Relaxed point defects in Si2SnGeRb4 (I-4)

Each is one defect in a periodic cell, named by the atoms that it adds and removes. Nearby atoms may have rearranged, and its site needn't be the most stable one. Unless it was free, the lattice is the bulk crystal's, which may come from another functional.

One Rb vacancy (Ge8Rb31Si16Sn8, charge -1), relaxed in r2SCAN+rVV10:
63
Lattice="-11.1021 0 0 0 -11.1021 0 0 0 18.163" pbc="T T T"
Rb -6.987 -1.154 0.039
Si -0.678 -10.215 0.823
Si -10.456 -1.151 0.803
Sn -4.748 -4.256 1.032
Sn -6.196 -6.795 1.075
Rb -8.668 -9.261 2.111
Rb -8.55 -4.105 2.186
Rb -2.573 -7.203 2.268
Rb -2.639 -1.62 2.356
Ge -4.871 -9.985 3.601
Ge -6.232 -1.067 3.589
Si -10.507 -6.584 3.787
Si -0.675 -4.526 3.771
Rb -9.732 -1.385 4.336
Rb -1.316 -9.749 4.438
Rb -6.96 -6.878 4.634
Rb -4.183 -4.254 4.63
Ge -6.68 -10.387 5.407
Si -1.055 -6.175 5.495
Si -10.089 -4.898 5.457
Ge -4.481 -0.661 5.458
Rb -3.997 -8.209 6.693
Rb -7.117 -2.871 6.673
Rb -9.473 -8.225 6.797
Rb -1.659 -2.843 6.788
Sn -9.849 -0.728 8.029
Sn -1.292 -10.352 8.066
Si -6.577 -6.195 8.225
Si -4.53 -4.896 8.225
Rb -9.685 -4.391 9.036
Rb -6.704 -9.68 9.084
Rb -1.432 -6.688 9.081
Rb -4.397 -1.419 9.099
Si -4.906 -6.558 9.926
Si -6.217 -4.51 9.902
Sn -10.376 -9.823 10.116
Sn -0.725 -1.267 10.128
Rb -2.894 -9.452 11.402
Rb -8.202 -7.099 11.437
Rb -2.911 -3.97 11.448
Rb -8.216 -1.628 11.372
Ge -0.661 -6.631 12.639
Ge -10.437 -4.409 12.575
Si -6.224 -10.038 12.8
Si -4.926 -0.997 12.79
Rb -6.824 -4.16 13.514
Rb -4.206 -6.975 13.592
Rb -9.713 -9.778 13.714
Rb -1.407 -1.246 13.753
Ge -9.979 -6.14 14.447
Ge -1.081 -4.814 14.433
Si -4.553 -10.43 14.497
Si -6.603 -0.62 14.495
Rb -9.516 -2.712 15.752
Rb -3.879 -2.67 15.889
Rb -7.423 -8.333 16.038
Rb -1.29 -8.226 16.008
Sn -4.22 -6.281 17.145
Sn -6.765 -4.819 17.138
Si -10.139 -10.581 17.266
Si -1.071 -0.797 17.316
Rb -4.124 -9.957 18.085
Rb -0.846 -4.481 18.14

One Sn vacancy (Ge8Rb32Si16Sn7, charge +2), relaxed in r2SCAN+rVV10:
63
Lattice="-11.1021 0 0 0 -11.1021 0 0 0 18.163" pbc="T T T"
Rb -4.111 -9.941 0.013
Si -0.618 -10.064 0.805
Si -10.413 -1.015 0.819
Sn -4.834 -4.26 1.043
Sn -6.248 -6.834 1.063
Rb -2.643 -7.125 2.279
Rb -8.43 -3.925 2.265
Rb -8.388 -9.534 2.36
Rb -2.6 -1.545 2.389
Ge -4.788 -9.991 3.74
Si -10.426 -6.518 3.74
Si -0.641 -4.489 3.738
Ge -6.078 -1.078 3.724
Rb -1.216 -9.637 4.325
Rb -9.731 -1.38 4.356
Rb -6.918 -6.794 4.641
Rb -4.188 -4.221 4.607
Si -0.997 -6.167 5.448
Si -10.07 -4.838 5.448
Ge -6.617 -10.38 5.523
Ge -4.415 -0.611 5.706
Rb -9.451 -8.173 6.748
Rb -3.986 -8.087 6.653
Rb -7.114 -2.871 6.741
Rb -1.743 -2.982 6.779
Sn -1.383 -10.373 7.924
Sn -9.974 -0.679 7.994
Si -4.566 -4.914 8.243
Si -6.617 -6.214 8.264
Rb -6.653 -9.694 9.046
Rb -1.495 -6.774 9.048
Rb -9.701 -4.383 9.061
Rb -4.387 -1.487 9.241
Si -4.925 -6.587 9.942
Si -6.228 -4.542 9.948
Sn -0.524 -0.744 10.231
Rb -3.045 -9.416 11.417
Rb -8.199 -1.772 11.359
Rb -8.186 -7.158 11.452
Rb -2.871 -4.021 11.452
Ge -0.644 -6.752 12.583
Ge -10.447 -4.498 12.619
Si -6.28 -10.161 12.696
Si -4.93 -1.082 12.771
Rb -4.268 -6.945 13.572
Rb -6.849 -4.221 13.555
Rb -9.781 -9.906 13.66
Rb -1.473 -1.39 13.781
Si -4.623 -10.468 14.438
Ge -9.984 -6.281 14.436
Ge -1.11 -5.002 14.44
Si -6.642 -0.704 14.429
Rb -1.566 -8.465 15.771
Rb -9.563 -2.713 15.759
Rb -7.208 -8.456 15.862
Rb -3.965 -2.659 15.901
Sn -4.264 -6.277 17.147
Sn -6.836 -4.85 17.145
Si -10.055 -10.46 17.269
Si -1.003 -0.653 17.299
Rb -9.941 -6.975 18.146
Rb -6.959 -1.152 18.105
Rb -1.153 -4.131 18.158

One Sn vacancy (Ge8Rb32Si16Sn7, charge -2), loosely relaxed in r2SCAN+rVV10:
63
Lattice="-11.1021 0 0 0 -11.1021 0 0 0 18.163" pbc="T T T"
Rb -9.985 -7.013 0.001
Rb -1.185 -4.157 0.014
Si -0.667 -10.107 0.819
Si -10.464 -1.052 0.817
Sn -6.324 -6.869 1.014
Sn -4.869 -4.308 1.065
Rb -2.665 -7.209 2.319
Rb -8.459 -3.874 2.306
Rb -8.492 -9.554 2.377
Rb -2.657 -1.555 2.379
Ge -4.821 -9.979 3.569
Ge -6.223 -1.052 3.567
Si -10.467 -6.56 3.668
Si -0.637 -4.482 3.66
Rb -1.295 -9.71 4.604
Rb -9.745 -1.336 4.576
Rb -6.92 -6.797 4.66
Rb -4.095 -4.179 4.718
Ge -6.609 -10.358 5.381
Si -1.022 -6.134 5.376
Si -10.059 -4.871 5.354
Ge -4.433 -0.63 5.433
Rb -3.912 -8.251 6.775
Rb -9.447 -8.187 6.821
Rb -7.103 -2.751 6.786
Rb -1.497 -2.637 6.874
Si -6.623 -6.21 8.242
Si -4.581 -4.907 8.214
Sn -9.68 -0.551 8.246
Sn -1.104 -10.133 8.31
Rb -6.514 -9.765 9.003
Rb -1.44 -6.521 9.048
Rb -9.738 -4.193 9.01
Rb -4.158 -1.443 9.128
Si -4.928 -6.569 9.921
Si -6.239 -4.522 9.913
Sn -0.598 -1.168 10.337
Rb -8.339 -7.222 11.234
Rb -8.164 -1.701 11.337
Rb -2.858 -9.478 11.404
Rb -2.86 -4.008 11.439
Ge -0.675 -6.765 12.687
Ge -10.435 -4.563 12.677
Si -6.238 -10.114 12.769
Si -4.928 -1.046 12.808
Rb -9.828 -9.929 13.284
Rb -4.272 -6.991 13.495
Rb -6.892 -4.229 13.473
Rb -1.491 -1.453 13.785
Si -4.599 -10.474 14.51
Ge -9.987 -6.361 14.503
Ge -1.072 -4.988 14.531
Si -6.649 -0.679 14.466
Rb -1.572 -8.513 15.745
Rb -9.581 -2.683 15.708
Rb -7.321 -8.491 15.805
Rb -3.991 -2.691 15.877
Sn -4.313 -6.307 17.125
Sn -6.869 -4.834 17.132
Si -10.131 -10.506 17.25
Si -1.077 -0.7 17.328
Rb -4.154 -9.945 18.147
Rb -7.013 -1.152 18.126

One Sn vacancy (Ge8Rb32Si16Sn7, charge +1, atomic moments summing to 0.4 μB), relaxed in r2SCAN+rVV10:
63
Lattice="-11.1021 0 0 0 -11.1021 0 0 0 18.163" pbc="T T T"
Rb -4.124 -9.944 0
Rb -9.95 -6.985 -0.002
Rb -1.159 -4.147 0.014
Si -0.63 -10.082 0.824
Si -10.425 -1.032 0.818
Sn -6.271 -6.843 1.031
Sn -4.842 -4.281 1.049
Rb -2.652 -7.161 2.302
Rb -8.434 -3.908 2.275
Rb -8.408 -9.543 2.356
Rb -2.632 -1.542 2.376
Ge -4.805 -9.973 3.656
Si -10.446 -6.521 3.711
Si -0.647 -4.475 3.716
Ge -6.126 -1.072 3.667
Rb -1.239 -9.674 4.443
Rb -9.75 -1.363 4.432
Rb -6.899 -6.791 4.625
Rb -4.158 -4.198 4.632
Ge -6.618 -10.364 5.45
Si -1.012 -6.15 5.419
Si -10.067 -4.847 5.411
Ge -4.404 -0.604 5.567
Rb -3.96 -8.159 6.692
Rb -9.421 -8.134 6.73
Rb -7.109 -2.824 6.739
Rb -1.66 -2.895 6.824
Sn -9.832 -0.526 8.14
Sn -1.166 -10.288 8.211
Si -6.622 -6.212 8.248
Si -4.574 -4.915 8.219
Rb -6.647 -9.703 9.007
Rb -1.478 -6.645 9.035
Rb -9.702 -4.315 9.039
Rb -4.354 -1.466 9.182
Si -4.925 -6.585 9.924
Si -6.224 -4.534 9.929
Sn -0.706 -1.195 10.206
Rb -2.97 -9.477 11.412
Rb -8.212 -7.155 11.397
Rb -8.21 -1.736 11.359
Rb -2.899 -4.03 11.46
Ge -0.643 -6.755 12.611
Ge -10.425 -4.521 12.642
Si -6.282 -10.136 12.71
Si -4.952 -1.071 12.769
Rb -4.266 -6.955 13.541
Rb -6.854 -4.212 13.527
Rb -9.803 -9.907 13.608
Rb -1.484 -1.405 13.784
Si -4.624 -10.466 14.444
Si -6.655 -0.685 14.438
Ge -9.982 -6.306 14.467
Ge -1.098 -4.996 14.457
Rb -1.567 -8.469 15.778
Rb -9.566 -2.711 15.759
Rb -7.235 -8.456 15.85
Rb -3.978 -2.663 15.899
Sn -4.271 -6.284 17.135
Sn -6.838 -4.839 17.133
Si -10.078 -10.471 17.273
Si -1.027 -0.666 17.316
Rb -6.967 -1.15 18.119

One Sn vacancy (Ge8Rb32Si16Sn7, charge -1, atomic moments summing to 0.5 μB), loosely relaxed in r2SCAN+rVV10:
63
Lattice="-11.1021 0 0 0 -11.1021 0 0 0 18.163" pbc="T T T"
Rb -1.184 -4.159 0.015
Si -0.662 -10.101 0.827
Si -10.457 -1.048 0.826
Sn -6.315 -6.861 1.014
Sn -4.873 -4.323 1.073
Rb -2.663 -7.199 2.317
Rb -8.457 -3.883 2.299
Rb -8.476 -9.546 2.368
Rb -2.66 -1.558 2.377
Ge -4.817 -9.971 3.59
Ge -6.2 -1.053 3.594
Si -10.464 -6.545 3.685
Si -0.645 -4.475 3.678
Rb -9.741 -1.34 4.538
Rb -1.278 -9.703 4.565
Rb -6.911 -6.789 4.646
Rb -4.102 -4.178 4.709
Ge -6.617 -10.345 5.391
Si -1.026 -6.134 5.39
Si -10.066 -4.862 5.371
Ge -4.441 -0.625 5.459
Rb -9.429 -8.159 6.781
Rb -3.919 -8.218 6.758
Rb -7.103 -2.762 6.778
Rb -1.524 -2.69 6.865
Si -6.617 -6.208 8.235
Si -4.577 -4.902 8.212
Sn -1.081 -10.171 8.306
Sn -9.707 -0.474 8.266
Rb -6.54 -9.749 9.005
Rb -1.446 -6.534 9.048
Rb -9.727 -4.203 9.019
Rb -4.187 -1.451 9.149
Si -4.921 -6.57 9.915
Si -6.232 -4.525 9.914
Sn -0.63 -1.222 10.321
Rb -8.298 -7.196 11.271
Rb -8.181 -1.708 11.342
Rb -2.862 -9.499 11.418
Rb -2.877 -4.011 11.452
Si -6.245 -10.123 12.748
Ge -0.664 -6.768 12.665
Ge -10.433 -4.559 12.661
Si -4.934 -1.059 12.797
Rb -9.829 -9.936 13.323
Rb -4.275 -6.987 13.5
Rb -6.884 -4.233 13.49
Rb -1.488 -1.45 13.794
Si -4.607 -10.476 14.491
Ge -9.979 -6.354 14.485
Ge -1.073 -4.998 14.508
Si -6.652 -0.681 14.454
Rb -1.572 -8.515 15.746
Rb -9.582 -2.692 15.72
Rb -7.314 -8.494 15.804
Rb -3.994 -2.688 15.888
Sn -4.313 -6.304 17.118
Sn -6.862 -4.835 17.125
Si -10.13 -10.505 17.253
Si -1.073 -0.698 17.339
Rb -4.149 -9.949 18.145
Rb -7.01 -1.154 18.12
Rb -9.987 -7.011 18.152

One Ge vacancy (Ge7Rb32Si16Sn8, charge +2), relaxed in r2SCAN+rVV10:
63
Lattice="-11.1021 0 0 0 -11.1021 0 0 0 18.163" pbc="T T T"
Rb -6.954 -1.131 0.024
Rb -4.154 -9.956 0.108
Rb -9.926 -6.978 0.113
Rb -1.119 -4.103 0.126
Si -10.426 -1.003 0.848
Si -0.649 -10.077 0.856
Sn -6.187 -6.824 0.983
Sn -4.819 -4.252 0.997
Rb -2.644 -7.172 2.298
Rb -8.398 -3.909 2.294
Rb -8.417 -9.535 2.382
Rb -2.649 -1.55 2.413
Ge -4.869 -9.986 3.627
Ge -6.197 -1.094 3.594
Si -10.442 -6.581 3.678
Si -0.636 -4.525 3.694
Rb -9.793 -1.381 4.433
Rb -1.293 -9.724 4.458
Rb -6.928 -6.853 4.621
Rb -4.158 -4.258 4.622
Ge -6.66 -10.434 5.433
Si -0.99 -6.196 5.403
Si -10.041 -4.903 5.361
Ge -4.448 -0.666 5.456
Rb -7.089 -2.877 6.648
Rb -3.992 -8.223 6.667
Rb -9.479 -8.252 6.764
Rb -1.633 -2.902 6.774
Sn -1.293 -10.469 8.111
Sn -9.813 -0.732 8.071
Si -6.597 -6.237 8.222
Si -4.583 -4.901 8.238
Rb -9.682 -4.456 8.859
Rb -6.691 -9.704 8.972
Rb -1.481 -6.743 8.996
Rb -4.393 -1.433 9.005
Si -4.917 -6.599 9.91
Si -6.273 -4.574 9.935
Sn -10.397 -9.84 10.154
Sn -0.643 -1.363 10.199
Rb -8.066 -1.549 11.227
Rb -2.953 -9.52 11.293
Rb -8.133 -7.225 11.434
Rb -3.062 -3.922 11.396
Ge -0.616 -6.355 12.72
Si -6.2 -10.06 12.769
Si -4.91 -1.012 12.776
Rb -4.279 -7.001 13.453
Rb -6.747 -4.082 13.52
Rb -9.68 -9.834 13.748
Rb -1.487 -1.229 13.771
Si -4.552 -10.454 14.487
Si -6.609 -0.639 14.452
Ge -10.22 -6.232 14.627
Ge -1.177 -4.845 14.6
Rb -1.698 -8.632 15.899
Rb -7.167 -8.464 15.926
Rb -9.519 -2.578 15.892
Rb -3.931 -2.556 15.964
Sn -4.202 -6.208 17.041
Sn -6.817 -4.826 17.088
Si -10.09 -10.426 17.312
Si -1.016 -0.661 17.338

One Ge vacancy (Ge7Rb32Si16Sn8, charge -2), relaxed in r2SCAN+rVV10:
63
Lattice="-11.1021 0 0 0 -11.1021 0 0 0 18.163" pbc="T T T"
Si -0.637 -10.088 0.886
Si -10.461 -1.061 0.886
Sn -6.294 -6.803 1.046
Sn -4.78 -4.283 1.05
Rb -8.431 -9.529 2.34
Rb -2.669 -7.193 2.276
Rb -8.439 -3.947 2.271
Rb -2.661 -1.588 2.351
Ge -4.869 -10.01 3.615
Ge -6.236 -1.102 3.62
Si -10.481 -6.607 3.708
Si -0.656 -4.542 3.69
Rb -9.794 -1.409 4.437
Rb -1.31 -9.722 4.457
Rb -6.97 -6.87 4.636
Rb -4.174 -4.242 4.641
Si -1.05 -6.199 5.408
Si -10.086 -4.924 5.386
Ge -6.651 -10.416 5.451
Ge -4.459 -0.685 5.459
Rb -4.001 -8.216 6.728
Rb -7.12 -2.872 6.717
Rb -9.493 -8.222 6.83
Rb -1.646 -2.896 6.799
Sn -1.282 -10.412 8.092
Sn -9.82 -0.735 8.063
Si -6.622 -6.199 8.212
Si -4.567 -4.885 8.229
Rb -9.735 -4.453 9.016
Rb -6.727 -9.652 9.113
Rb -1.485 -6.756 9.086
Rb -4.365 -1.447 9.148
Si -4.952 -6.558 9.911
Si -6.266 -4.523 9.899
Sn -0.7 -1.392 10.125
Sn -10.406 -9.822 10.164
Rb -2.903 -9.482 11.377
Rb -8.205 -1.571 11.374
Rb -8.237 -7.121 11.485
Rb -2.902 -4.018 11.485
Ge -0.563 -6.557 12.6
Si -6.209 -10.07 12.787
Si -4.921 -1.028 12.794
Rb -4.124 -6.956 13.523
Rb -6.84 -4.183 13.521
Rb -1.421 -1.138 13.733
Rb -9.76 -9.686 13.783
Ge -0.991 -4.792 14.401
Si -4.562 -10.465 14.503
Si -6.622 -0.651 14.467
Ge -9.978 -6.228 14.575
Rb -1.522 -8.367 15.772
Rb -7.218 -8.322 15.807
Rb -9.548 -2.686 15.804
Rb -3.847 -2.713 15.814
Sn -4.204 -6.256 17.099
Sn -6.776 -4.798 17.114
Si -10.072 -10.481 17.356
Si -1.029 -0.654 17.361
Rb -4.126 -9.911 18.108
Rb -9.921 -6.987 18.133
Rb -1.131 -4.168 18.086
Rb -6.953 -1.159 18.125

One Ge vacancy (Ge7Rb32Si16Sn8, charge +1, atomic moments summing to 0.4 μB), relaxed in r2SCAN+rVV10:
63
Lattice="-11.1021 0 0 0 -11.1021 0 0 0 18.163" pbc="T T T"
Rb -1.134 -4.108 0.05
Rb -6.957 -1.125 0.002
Rb -4.138 -9.936 0.053
Rb -9.941 -6.966 0.056
Si -10.441 -0.997 0.844
Si -0.653 -10.058 0.854
Sn -6.229 -6.823 1.017
Sn -4.818 -4.26 1.036
Rb -2.653 -7.176 2.304
Rb -8.419 -3.904 2.296
Rb -8.426 -9.538 2.375
Rb -2.65 -1.546 2.389
Ge -4.864 -9.991 3.631
Ge -6.208 -1.09 3.608
Si -10.445 -6.588 3.691
Si -0.637 -4.53 3.695
Rb -9.789 -1.389 4.424
Rb -1.293 -9.719 4.452
Rb -6.936 -6.852 4.638
Rb -4.151 -4.251 4.646
Si -0.997 -6.196 5.41
Si -10.045 -4.905 5.37
Ge -6.649 -10.425 5.451
Ge -4.446 -0.675 5.46
Rb -3.996 -8.224 6.695
Rb -7.093 -2.88 6.672
Rb -9.471 -8.244 6.786
Rb -1.636 -2.909 6.782
Sn -1.29 -10.462 8.108
Sn -9.811 -0.75 8.06
Si -6.609 -6.22 8.231
Si -4.58 -4.904 8.249
Rb -9.707 -4.466 8.921
Rb -6.691 -9.696 9.041
Rb -1.49 -6.769 9.04
Rb -4.389 -1.433 9.068
Si -4.939 -6.591 9.926
Si -6.271 -4.552 9.938
Sn -10.379 -9.854 10.139
Sn -0.648 -1.358 10.189
Rb -8.113 -1.564 11.29
Rb -2.915 -9.501 11.352
Rb -8.188 -7.183 11.448
Rb -2.988 -3.987 11.423
Ge -0.693 -6.689 12.683
Si -6.204 -10.065 12.781
Si -4.92 -1.024 12.79
Rb -4.232 -6.984 13.491
Rb -6.825 -4.142 13.551
Rb -9.723 -9.742 13.734
Rb -1.471 -1.197 13.773
Ge -0.982 -4.817 14.401
Si -4.574 -10.471 14.512
Ge -10.047 -6.075 14.451
Si -6.631 -0.651 14.457
Rb -1.628 -8.515 15.812
Rb -7.184 -8.425 15.892
Rb -9.523 -2.592 15.855
Rb -3.925 -2.626 15.915
Sn -4.247 -6.234 17.091
Sn -6.828 -4.803 17.136
Si -10.092 -10.422 17.312
Si -1.03 -0.635 17.333

One Ge vacancy (Ge7Rb32Si16Sn8, charge -1, atomic moments summing to 0.4 μB), loosely relaxed in r2SCAN+rVV10:
63
Lattice="-11.1021 0 0 0 -11.1021 0 0 0 18.163" pbc="T T T"
Si -0.641 -10.077 0.872
Si -10.45 -1.038 0.859
Sn -6.281 -6.819 1.044
Sn -4.802 -4.274 1.05
Rb -2.665 -7.195 2.293
Rb -8.439 -3.927 2.286
Rb -8.433 -9.541 2.363
Rb -2.654 -1.577 2.368
Ge -4.868 -10.012 3.614
Ge -6.231 -1.1 3.619
Si -10.467 -6.601 3.686
Si -0.654 -4.54 3.674
Rb -9.802 -1.401 4.447
Rb -1.304 -9.726 4.467
Rb -6.967 -6.864 4.65
Rb -4.166 -4.252 4.653
Si -1.032 -6.201 5.391
Si -10.079 -4.917 5.367
Ge -6.65 -10.418 5.451
Ge -4.456 -0.684 5.459
Rb -4.003 -8.219 6.726
Rb -7.117 -2.875 6.713
Rb -9.494 -8.229 6.833
Rb -1.645 -2.902 6.802
Sn -1.292 -10.439 8.117
Sn -9.817 -0.735 8.075
Si -6.619 -6.204 8.219
Si -4.562 -4.891 8.235
Rb -9.739 -4.464 8.993
Rb -6.738 -9.659 9.097
Rb -1.481 -6.755 9.068
Rb -4.366 -1.449 9.126
Si -4.947 -6.563 9.916
Si -6.266 -4.525 9.902
Sn -10.393 -9.805 10.148
Sn -0.694 -1.41 10.134
Rb -2.901 -9.49 11.366
Rb -8.184 -1.566 11.351
Rb -8.214 -7.142 11.459
Rb -2.907 -4.013 11.46
Ge -0.6 -6.639 12.643
Si -6.208 -10.073 12.787
Si -4.92 -1.031 12.797
Rb -4.133 -6.951 13.513
Rb -6.826 -4.184 13.523
Rb -9.735 -9.692 13.749
Rb -1.424 -1.139 13.733
Ge -1.003 -4.79 14.425
Si -4.571 -10.472 14.511
Ge -9.988 -6.125 14.484
Si -6.626 -0.658 14.467
Rb -7.197 -8.368 15.83
Rb -1.53 -8.379 15.791
Rb -3.856 -2.698 15.835
Rb -9.549 -2.646 15.813
Sn -4.251 -6.267 17.126
Sn -6.802 -4.799 17.141
Si -10.079 -10.458 17.336
Si -1.031 -0.642 17.346
Rb -4.119 -9.928 18.135
Rb -1.135 -4.149 18.107
Rb -6.948 -1.138 18.134
Rb -9.932 -6.981 18.153

One Si vacancy (Ge8Rb32Si15Sn8, charge -2), relaxed in r2SCAN+rVV10:
63
Lattice="-11.1021 0 0 0 -11.1021 0 0 0 18.163" pbc="T T T"
Si -0.711 -10.036 0.833
Sn -6.241 -6.868 1.037
Sn -4.812 -4.259 1.01
Rb -2.622 -7.169 2.252
Rb -8.335 -3.968 2.321
Rb -2.677 -1.525 2.34
Rb -8.489 -9.515 2.379
Ge -4.919 -10.022 3.673
Si -10.442 -6.508 3.691
Si -0.575 -4.421 3.702
Ge -6.261 -1.105 3.677
Rb -1.376 -9.62 4.436
Rb -9.817 -1.326 4.415
Rb -6.931 -6.88 4.64
Rb -4.138 -4.229 4.612
Si -1.027 -6.115 5.367
Si -10.044 -4.874 5.425
Ge -6.695 -10.434 5.51
Ge -4.472 -0.667 5.531
Rb -3.992 -8.218 6.706
Rb -7.117 -2.889 6.725
Rb -9.496 -8.228 6.768
Rb -1.65 -2.849 6.794
Sn -1.285 -10.356 8.064
Sn -9.833 -0.727 8.083
Si -6.574 -6.207 8.231
Si -4.519 -4.908 8.23
Rb -1.407 -6.692 9.049
Rb -6.732 -9.681 9.101
Rb -9.679 -4.402 9.066
Rb -4.394 -1.434 9.123
Si -4.894 -6.584 9.917
Si -6.199 -4.535 9.92
Sn -0.744 -1.291 10.131
Sn -10.374 -9.818 10.163
Rb -2.889 -9.452 11.381
Rb -8.228 -1.646 11.386
Rb -8.218 -7.135 11.461
Rb -2.898 -3.982 11.464
Ge -0.68 -6.665 12.627
Ge -10.437 -4.451 12.628
Si -6.231 -10.075 12.734
Si -4.902 -1.014 12.737
Rb -6.852 -4.164 13.547
Rb -4.26 -6.951 13.554
Rb -1.407 -1.278 13.75
Rb -9.728 -9.824 13.84
Si -4.538 -10.448 14.44
Si -6.575 -0.653 14.429
Ge -10.017 -6.242 14.472
Ge -1.104 -4.886 14.462
Rb -1.558 -8.48 15.749
Rb -9.57 -2.646 15.722
Rb -3.86 -2.633 15.919
Rb -7.188 -8.516 15.956
Sn -4.237 -6.287 17.138
Sn -6.872 -4.827 17.158
Si -1.083 -0.598 17.272
Si -10.055 -10.649 17.491
Rb -4.052 -9.942 18.098
Rb -9.937 -7.118 18.116
Rb -1.089 -4.171 18.129
Rb -6.895 -1.151 18.115

One Si vacancy (Ge8Rb32Si15Sn8, charge -1, atomic moments summing to 0.3 μB), relaxed in r2SCAN+rVV10:
63
Lattice="-11.1021 0 0 0 -11.1021 0 0 0 18.163" pbc="T T T"
Si -0.678 -10.059 0.881
Sn -6.241 -6.837 1.024
Sn -4.817 -4.279 1.011
Rb -2.62 -7.153 2.25
Rb -8.348 -3.977 2.324
Rb -2.695 -1.533 2.349
Rb -8.474 -9.506 2.368
Ge -6.273 -1.089 3.641
Ge -4.919 -10.003 3.652
Si -10.442 -6.528 3.717
Si -0.585 -4.451 3.7
Rb -1.38 -9.62 4.436
Rb -9.828 -1.336 4.401
Rb -6.923 -6.863 4.643
Rb -4.143 -4.242 4.616
Si -1.026 -6.123 5.39
Si -10.05 -4.872 5.429
Ge -6.696 -10.423 5.486
Ge -4.494 -0.678 5.487
Rb -4.004 -8.218 6.706
Rb -7.119 -2.895 6.711
Rb -9.488 -8.208 6.781
Rb -1.647 -2.855 6.79
Sn -1.278 -10.361 8.057
Sn -9.83 -0.729 8.068
Si -6.582 -6.209 8.234
Si -4.534 -4.911 8.224
Rb -1.425 -6.69 9.049
Rb -6.72 -9.685 9.101
Rb -9.677 -4.396 9.068
Rb -4.407 -1.431 9.11
Si -4.9 -6.585 9.917
Si -6.205 -4.535 9.92
Sn -10.39 -9.828 10.148
Sn -0.734 -1.274 10.132
Rb -2.894 -9.454 11.383
Rb -8.225 -1.649 11.383
Rb -8.214 -7.127 11.463
Rb -2.893 -3.997 11.452
Ge -0.682 -6.67 12.639
Ge -10.431 -4.463 12.637
Si -6.217 -10.081 12.748
Si -4.9 -1.025 12.745
Rb -4.252 -6.947 13.538
Rb -6.849 -4.173 13.537
Rb -9.725 -9.832 13.825
Rb -1.407 -1.293 13.763
Si -4.536 -10.457 14.449
Si -6.576 -0.661 14.44
Ge -10.016 -6.244 14.481
Ge -1.099 -4.885 14.47
Rb -9.546 -2.662 15.726
Rb -1.543 -8.466 15.753
Rb -7.184 -8.484 15.933
Rb -3.887 -2.649 15.906
Sn -4.214 -6.293 17.138
Sn -6.88 -4.819 17.149
Si -1.019 -0.619 17.342
Si -10.044 -10.609 17.482
Rb -4.053 -9.925 18.139
Rb -9.952 -7.066 18.125
Rb -1.092 -4.15 18.125
Rb -6.929 -1.16 18.102

One interstitial Rb atom (Ge8Rb33Si16Sn8, charge +1), relaxed in r2SCAN+rVV10:
65
Lattice="-11.1021 0 0 0 -11.1021 0 0 0 18.163" pbc="T T T"
Rb -1.072 -4.152 0.137
Si -0.62 -9.997 0.714
Si -10.442 -0.963 0.788
Sn -6.248 -6.75 0.955
Sn -4.8 -4.233 0.984
Rb -8.166 -9.568 1.918
Rb -2.8 -1.434 1.94
Rb -8.358 -3.763 2.133
Rb -2.786 -7.192 2.371
Si -10.625 -6.036 3.375
Ge -6.247 -1.019 3.598
Ge -4.826 -9.989 3.755
Si -0.84 -4.105 3.941
Rb -0.1 -9.25 4.099
Rb -9.623 -1.432 4.365
Rb -7.086 -6.677 4.526
Rb -4.318 -4.086 4.651
Ge -7.071 -10.122 5.07
Rb -2.035 -0.805 5.144
Si -1.014 -6.112 5.274
Si -10.1 -4.771 5.357
Ge -5.159 -0.41 5.856
Rb -3.915 -8.08 6.581
Rb -7.24 -3 6.811
Rb -9.473 -7.999 6.942
Rb -1.498 -3.395 7.318
Sn -9.882 -0.692 7.96
Sn -1.284 -10.266 8.091
Si -6.558 -6.212 8.228
Si -4.529 -4.905 8.231
Rb -6.634 -9.717 8.868
Rb -1.424 -6.755 9.171
Rb -9.615 -4.402 9.234
Rb -4.389 -1.452 9.247
Si -4.879 -6.609 9.9
Si -6.175 -4.557 9.941
Sn -10.33 -9.82 10.099
Sn -0.698 -1.231 10.113
Rb -8.18 -1.571 11.327
Rb -2.887 -9.467 11.394
Rb -8.123 -7.171 11.456
Rb -2.885 -3.996 11.504
Si -6.156 -10.08 12.714
Ge -0.647 -6.629 12.674
Ge -10.42 -4.419 12.68
Si -4.865 -1.032 12.782
Rb -4.24 -6.916 13.495
Rb -6.858 -4.119 13.455
Rb -9.683 -9.797 13.693
Rb -1.349 -1.279 13.69
Si -6.57 -0.624 14.433
Si -4.514 -10.439 14.456
Ge -9.941 -6.218 14.466
Ge -1.046 -4.882 14.554
Rb -1.519 -8.395 15.702
Rb -9.542 -2.675 15.736
Rb -7.144 -8.377 15.769
Rb -3.836 -2.668 15.809
Sn -6.751 -4.79 17.017
Sn -4.19 -6.22 17.098
Si -10.038 -10.442 17.213
Si -0.99 -0.605 17.226
Rb -4.097 -9.823 18.037
Rb -9.902 -6.934 17.998
Rb -6.922 -1.16 17.951
